Relaxed surfaces of Y3N2H3 (R-3m)

Miller indices refer to the conventional cell with roughly a = 3.5 Å, c = 25.5 Å. A slab's termination, or an adsorbate's site, needn't be the most stable one. Unless it was free, the lattice is the bulk crystal's, which may come from another functional.

A (0001) slab (12 H, 8 N and 12 Y atoms), relaxed in r2SCAN:
32
Lattice="3.5222 0 0 0 6.1007 0 0 0 32.3639" pbc="T T F"
H 0 0.01 7.949
H 0 3.907 8.204
H 1.761 1.149 8.388
Y 1.761 5.155 9.014
Y 0 1.937 9.189
N 1.761 3.067 10.498
N 0 0.002 10.554
Y 0 4.063 11.877
Y 1.761 0.994 11.951
N 0 2.035 13.306
N 1.761 5.087 13.305
Y 1.761 3.055 14.704
Y 0 6.093 14.723
H 1.761 1.019 15.371
H 0 4.063 15.388
H 0 2.024 16.187
H 1.761 5.093 16.177
H 1.761 3.054 16.976
H 0 6.098 16.993
Y 1.761 1.025 17.641
Y 0 4.062 17.66
N 0 2.031 19.059
N 1.761 5.083 19.058
Y 0 0.023 20.413
Y 1.761 3.054 20.487
N 1.761 1.015 21.81
N 0 4.051 21.865
Y 1.761 5.18 23.175
Y 0 1.963 23.35
H 0 5.969 23.976
H 1.761 3.21 24.16
H 1.761 1.007 24.415

A (0001) slab (6 H, 4 N and 6 Y atoms), relaxed in r2SCAN with the first 8 atoms held:
16
Lattice="3.5222 0 0 -1.7611 3.0504 0 0 0 31.5593" pbc="T T F"
Y 1.761 1.017 11.916
N 0 2.034 13.305
Y 0 0 14.715
H 1.761 1.017 15.377
H 0 2.034 16.182
H 0 0 16.987
Y 1.761 1.017 17.649
N 0 2.034 19.059
H 0 0 8.041
H 1.761 1.017 8.344
Y 0 2.034 9.098
N 0 0 10.618
Y 0 0 20.381
N 1.761 1.017 21.917
Y 0 2.034 23.136
H 0 0 24.228

A (01-15) slab (24 H, 16 N and 24 Y atoms), relaxed in r2SCAN:
64
Lattice="7.0445 0 0 1.7611 9.9318 0 0 0 25.7817" pbc="T T F"
H 1.924 9.772 7.773
H 5.12 9.771 7.771
H 5.284 1.107 7.888
Y 3.522 8.584 8.732
Y 7.046 8.712 8.654
N 1.742 6.956 8.967
N 5.301 6.953 8.967
Y 3.523 5.222 9.094
Y 7.041 5.262 9.086
Y 3.591 1.841 9.185
Y 6.975 1.852 9.18
N 1.765 3.542 9.219
N 5.28 3.599 9.278
H 1.759 0.746 9.517
H 5.286 0.738 9.865
H 1.819 9.523 10.104
H 5.226 9.521 10.098
H 7.043 8.329 10.696
H 3.523 8.277 10.772
Y 1.745 7.128 11.306
Y 5.299 7.13 11.307
N 3.516 5.403 11.426
N 7.049 5.414 11.441
Y 1.755 3.665 11.563
Y 5.289 3.664 11.589
N 3.515 1.959 11.705
N 7.052 1.964 11.711
Y 1.759 0.302 11.817
Y 5.286 0.272 11.896
H 1.782 9.103 12.369
H 5.262 9.108 12.37
H 7.042 7.915 12.85
H 3.525 7.828 12.932
H 1.74 6.64 13.413
H 5.304 6.635 13.411
Y 3.52 5.539 13.886
Y 7.047 5.508 13.965
N 1.754 3.846 14.071
N 5.291 3.852 14.077
Y 3.517 2.146 14.193
Y 7.051 2.146 14.218
N 1.756 0.397 14.341
N 5.29 0.407 14.356
Y 1.777 8.614 14.475
Y 5.268 8.613 14.475
H 7.044 7.466 15.01
H 3.523 7.413 15.085
H 1.704 6.219 15.677
H 5.34 6.221 15.683
H 3.52 5.073 15.916
H 7.046 5.065 16.265
N 3.525 2.211 16.504
N 7.041 2.269 16.562
Y 1.831 3.958 16.602
Y 5.215 3.97 16.597
Y 1.765 0.549 16.696
Y 5.283 0.588 16.687
N 1.78 8.787 16.814
N 5.265 8.789 16.815
Y 3.521 7.031 17.128
Y 7.045 7.159 17.05
H 3.522 4.704 17.894
H 1.598 5.971 18.008
H 5.447 5.972 18.011

A (01-18) slab (15 H, 10 N and 15 Y atoms), relaxed in r2SCAN:
40
Lattice="3.5222 0 0 0 11.7881 0 0 0 25.0499" pbc="T T F"
H 1.761 3.1 7.557
Y 0 4.258 7.835
H 1.761 0.323 7.963
N 1.761 5.881 8.088
H 0 2.055 8.21
Y 0 7.525 8.289
N 1.761 9.209 8.5
Y 0 10.866 8.593
Y 1.761 2.033 9.59
H 0 0.852 9.986
N 0 3.844 10.082
H 1.761 11.401 10.207
Y 1.761 5.472 10.425
H 0 10.118 10.506
N 0 7.199 10.599
Y 1.761 8.886 10.845
Y 0 0.001 11.97
N 1.761 1.671 12.24
H 1.761 10.603 12.292
Y 0 3.369 12.525
H 0 9.263 12.525
N 1.761 5.066 12.81
H 1.761 7.922 12.757
Y 0 6.736 13.08
Y 1.761 9.64 14.205
H 0 8.407 14.543
N 0 11.327 14.451
Y 1.761 1.265 14.624
H 1.761 7.125 14.843
N 0 2.894 14.968
H 0 5.885 15.063
Y 1.761 4.704 15.46
Y 0 7.66 16.457
N 1.761 9.317 16.55
H 0 4.682 16.84
Y 0 11.001 16.761
N 1.761 0.856 16.961
H 1.761 6.414 17.087
Y 0 2.479 17.215
H 1.761 3.637 17.493
